Relaxed structures: BaAl2Ga2O7

In BaAl2Ga2O7 at 4.5 GPa, every Ga atom was replaced by Sc, Fe or In. Each began in the structure of BaAl2Ga2O7, and the atoms and the lattice relaxed at 4.5 GPa within its symmetry.

BaAl2Ga2O7 (P63/m), at 4.5 GPa, relaxed in AM05 (VASP):
{"group": "P6_3/m", "cell": {"a": 4.982, "c": 13.333}, "sites": [["Al", "4e", 0, 0, 0.1182], ["Ba", "2c", "1/3", "2/3", 0.25], ["Ga", "4f", "1/3", "2/3", 0.5074], ["O", "2a", 0, 0, 0.25], ["O", "12i", 0.0078, 0.3465, 0.0833]]}

BaAl2Ga2O7 (P63/m), at 4.5 GPa, relaxed in r2SCAN+rVV10 (our DFT code):
{"group": "P6_3/m", "cell": {"a": 4.957, "c": 13.343}, "sites": [["Al", "4e", 0, 0, 0.1187], ["Ba", "2c", "1/3", "2/3", 0.25], ["Ga", "4f", "1/3", "2/3", 0.507], ["O", "2a", 0, 0, 0.25], ["O", "12i", 0.007, 0.3451, 0.0829]]}

BaAl2Ga2O7 (P63/m), at 4.5 GPa, relaxed in HSEsol (our DFT code):
{"group": "P6_3/m", "cell": {"a": 4.934, "c": 13.253}, "sites": [["Al", "4e", 0, 0, 0.1184], ["Ba", "2c", "1/3", "2/3", 0.25], ["Ga", "4f", "1/3", "2/3", 0.5071], ["O", "2a", 0, 0, 0.25], ["O", "12i", 0.0077, 0.3459, 0.0827]]}

BaSc2Al2O7 (P63/m), at 4.5 GPa, relaxed in HSE06 (our DFT code):
{"group": "P6_3/m", "cell": {"a": 5.169, "c": 13.494}, "sites": [["Al", "4e", 0, 0, 0.1214], ["Ba", "2c", "1/3", "2/3", 0.25], ["O", "2a", 0, 0, 0.25], ["O", "12i", 0.0155, 0.3361, 0.0859], ["Sc", "4f", "1/3", "2/3", 0.5127]]}

BaSc2Al2O7 (P63/m), at 4.5 GPa, relaxed in PBEsol (our DFT code):
{"group": "P6_3/m", "cell": {"a": 5.16, "c": 13.446}, "sites": [["Al", "4e", 0, 0, 0.1209], ["Ba", "2c", "1/3", "2/3", 0.25], ["O", "2a", 0, 0, 0.25], ["O", "12i", 0.0168, 0.3391, 0.0862], ["Sc", "4f", "1/3", "2/3", 0.5134]]}

BaSc2Al2O7 (P63/m), at 4.5 GPa, relaxed in r2SCAN (our DFT code):
{"group": "P6_3/m", "cell": {"a": 5.172, "c": 13.523}, "sites": [["Al", "4e", 0, 0, 0.1216], ["Ba", "2c", "1/3", "2/3", 0.25], ["O", "2a", 0, 0, 0.25], ["O", "12i", 0.0155, 0.3359, 0.086], ["Sc", "4f", "1/3", "2/3", 0.513]]}

BaSc2Al2O7 (P63/m), at 4.5 GPa, relaxed in r2SCAN+rVV10 (our DFT code):
{"group": "P6_3/m", "cell": {"a": 5.16, "c": 13.495}, "sites": [["Al", "4e", 0, 0, 0.1216], ["Ba", "2c", "1/3", "2/3", 0.25], ["O", "2a", 0, 0, 0.25], ["O", "12i", 0.0159, 0.3365, 0.0862], ["Sc", "4f", "1/3", "2/3", 0.5131]]}

BaAl2Fe2O7 (P63/m), at 4.5 GPa, spin-polarized, relaxed in HSE06 (our DFT code):
{"group": "P6_3/m", "cell": {"a": 5.023, "c": 13.397}, "sites": [["Al", "4e", 0, 0, 0.1197], ["Ba", "2c", "1/3", "2/3", 0.25], ["Fe", "4f", "1/3", "2/3", 0.5097], ["O", "2a", 0, 0, 0.25], ["O", "12i", 0.0091, 0.3417, 0.0842]]}

BaAl2Fe2O7 (P63/m), at 4.5 GPa, spin-polarized, relaxed in PBEsol (our DFT code):
{"group": "P6_3/m", "cell": {"a": 5.022, "c": 13.364}, "sites": [["Al", "4e", 0, 0, 0.1194], ["Ba", "2c", "1/3", "2/3", 0.25], ["Fe", "4f", "1/3", "2/3", 0.5123], ["O", "2a", 0, 0, 0.25], ["O", "12i", 0.0098, 0.344, 0.085]]}

BaAl2Fe2O7 (P63/m), at 4.5 GPa, spin-polarized, relaxed in r2SCAN (our DFT code):
{"group": "P6_3/m", "cell": {"a": 5.027, "c": 13.43}, "sites": [["Al", "4e", 0, 0, 0.1199], ["Ba", "2c", "1/3", "2/3", 0.25], ["Fe", "4f", "1/3", "2/3", 0.5105], ["O", "2a", 0, 0, 0.25], ["O", "12i", 0.0089, 0.3412, 0.0844]]}

BaAl2Fe2O7 (P63/m), at 4.5 GPa, spin-polarized, relaxed in r2SCAN+rVV10 (our DFT code):
{"group": "P6_3/m", "cell": {"a": 5.014, "c": 13.404}, "sites": [["Al", "4e", 0, 0, 0.1199], ["Ba", "2c", "1/3", "2/3", 0.25], ["Fe", "4f", "1/3", "2/3", 0.5104], ["O", "2a", 0, 0, 0.25], ["O", "12i", 0.009, 0.3419, 0.0846]]}

BaAl2In2O7 (P63/m), at 4.5 GPa, relaxed in HSE06 (our DFT code):
{"group": "P6_3/m", "cell": {"a": 5.243, "c": 13.633}, "sites": [["Al", "4e", 0, 0, 0.1231], ["Ba", "2c", "1/3", "2/3", 0.25], ["In", "4f", "1/3", "2/3", 0.5126], ["O", "2a", 0, 0, 0.25], ["O", "12i", 0.0185, 0.3335, 0.0889]]}

BaAl2In2O7 (P63/m), at 4.5 GPa, relaxed in PBEsol (our DFT code):
{"group": "P6_3/m", "cell": {"a": 5.244, "c": 13.614}, "sites": [["Al", "4e", 0, 0, 0.1227], ["Ba", "2c", "1/3", "2/3", 0.25], ["In", "4f", "1/3", "2/3", 0.5129], ["O", "2a", 0, 0, 0.25], ["O", "12i", 0.0198, 0.3362, 0.0898]]}

BaAl2In2O7 (P63/m), at 4.5 GPa, relaxed in r2SCAN (our DFT code):
{"group": "P6_3/m", "cell": {"a": 5.245, "c": 13.674}, "sites": [["Al", "4e", 0, 0, 0.1233], ["Ba", "2c", "1/3", "2/3", 0.25], ["In", "4f", "1/3", "2/3", 0.5122], ["O", "2a", 0, 0, 0.25], ["O", "12i", 0.0183, 0.3333, 0.0891]]}

BaAl2In2O7 (P63/m), at 4.5 GPa, relaxed in AM05 (VASP):
{"group": "P6_3/m", "cell": {"a": 5.254, "c": 13.638}, "sites": [["Al", "4e", 0, 0, 0.1227], ["Ba", "2c", "1/3", "2/3", 0.25], ["In", "4f", "1/3", "2/3", 0.5126], ["O", "2a", 0, 0, 0.25], ["O", "12i", 0.0194, 0.3355, 0.0897]]}

BaAl2In2O7 (P63/m), at 4.5 GPa, relaxed in r2SCAN+rVV10 (our DFT code):
{"group": "P6_3/m", "cell": {"a": 5.231, "c": 13.647}, "sites": [["Al", "4e", 0, 0, 0.1233], ["Ba", "2c", "1/3", "2/3", 0.25], ["In", "4f", "1/3", "2/3", 0.5123], ["O", "2a", 0, 0, 0.25], ["O", "12i", 0.0186, 0.3339, 0.0892]]}

BaAl2In2O7 (P63/m), at 4.5 GPa, relaxed in HSEsol (our DFT code):
{"group": "P6_3/m", "cell": {"a": 5.207, "c": 13.542}, "sites": [["Al", "4e", 0, 0, 0.1228], ["Ba", "2c", "1/3", "2/3", 0.25], ["In", "4f", "1/3", "2/3", 0.5126], ["O", "2a", 0, 0, 0.25], ["O", "12i", 0.0191, 0.3347, 0.0889]]}
